Relaxed crystal structures

NaInTeSe (I212121), relaxed in r2SCAN:
{"group": "I2_12_12_1", "cell": {"a": 6.85, "b": 7.096, "c": 11.156}, "sites": [["Na", "4c", 0, 0.25, 0.094], ["In", "4c", 0, 0.25, 0.6198], ["Te", "4a", 0.7312, 0, 0.25], ["Se", "4b", 0.25, 0.9538, 0]]}

Na2CS3 (P-62m), relaxed in r2SCAN:
{"group": "P-62m", "cell": {"a": 6.142, "c": 3.827}, "sites": [["Na", "2d", "1/3", "2/3", 0.5], ["C", "1a", 0, 0, 0], ["S", "3f", 0.28, 0, 0]]}

LiZn2AlTe4 (I-4), relaxed in r2SCAN:
{"group": "I-4", "cell": {"a": 6.14, "c": 12.341}, "sites": [["Li", "2a", 0, 0, 0], ["Zn", "2b", 0, 0, 0.5], ["Al", "2c", 0, 0.5, 0.25], ["Zn", "2d", 0, 0.5, 0.75], ["Te", "8g", 0.2513, 0.2557, 0.1262]]}

NaPN2 (I-42d), relaxed in PBE0:
{"group": "I-42d", "cell": {"a": 4.946, "c": 7.012}, "sites": [["Na", "4a", 0, 0, 0], ["P", "4b", 0, 0, 0.5], ["N", "8d", 0.3756, 0.25, 0.125]]}

NaSiPS (I212121), relaxed in r2SCAN:
{"group": "I2_12_12_1", "cell": {"a": 6.297, "b": 6.374, "c": 8.496}, "sites": [["Na", "4c", 0, 0.25, 0.0869], ["Si", "4c", 0, 0.25, 0.6363], ["P", "4a", 0.6873, 0, 0.25], ["S", "4b", 0.25, 0.9107, 0]]}

NaSeCN (R3m), relaxed in r2SCAN:
{"group": "R3m", "cell": {"a": 4.211, "c": 16.961}, "sites": [["Na", "3a", 0, 0, 0], ["N", "3a", 0, 0, 0.3918], ["C", "3a", 0, 0, 0.4615], ["Se", "3a", 0, 0, 0.5655]]}

NaLiAl2Te4 (I-4), relaxed in r2SCAN:
{"group": "I-4", "cell": {"a": 6.756, "c": 11.346}, "sites": [["Na", "2a", 0, 0, 0], ["Al", "2b", 0, 0, 0.5], ["Li", "2c", 0, 0.5, 0.25], ["Al", "2d", 0, 0.5, 0.75], ["Te", "8g", 0.2895, 0.2609, 0.1316]]}
